Relaxed surfaces of Ag2CdGeS4 (Pmn21)

Miller indices refer to the conventional cell with roughly a = 7.8 Å, b = 7.0 Å, c = 6.6 Å. A slab's termination, or an adsorbate's site, needn't be the most stable one. Unless it was free, the lattice is the bulk crystal's, which may come from another functional.

A (010) slab with CO added as an adsorbate (Ag8CCd4Ge4OS16), relaxed in r2SCAN with the first 16 atoms held:
34
Lattice="6.6556 0 0 0 7.7897 0 0 0 26.1918" pbc="T T F"
S 0.765 1.796 5.816
S 0.765 5.994 5.816
Ag 3.071 1.993 6.537
Ag 3.071 5.797 6.537
Ge 0.148 0 6.987
S 4.558 0 6.989
Cd 0.284 3.895 7.204
S 4.345 3.895 7.526
S 0.942 0 9.081
Cd 3.51 0 9.309
S 1.267 3.895 9.555
Ge 3.491 3.895 9.587
Ag 0.048 1.87 10.564
Ag 0.048 5.919 10.564
S 4.189 2.078 10.686
S 4.189 5.711 10.686
S 0.855 1.807 13.002
S 0.846 5.981 13.024
Ag 3.366 2.028 13.119
Ag 3.355 5.779 13.118
Ge 0.147 0.011 14.128
S 4.579 0.006 14.127
Cd 0.17 3.875 14.366
S 4.266 3.901 14.586
S 0.969 0.046 16.197
Cd 3.57 7.766 16.454
S 1.247 3.826 16.67
Ge 3.502 3.863 16.685
Ag 6.439 5.838 17.101
Ag 0.023 1.883 17.821
S 4.158 2.065 17.822
S 4.119 5.669 17.84
C 0.852 1.612 19.751
O 1.252 1.753 20.797
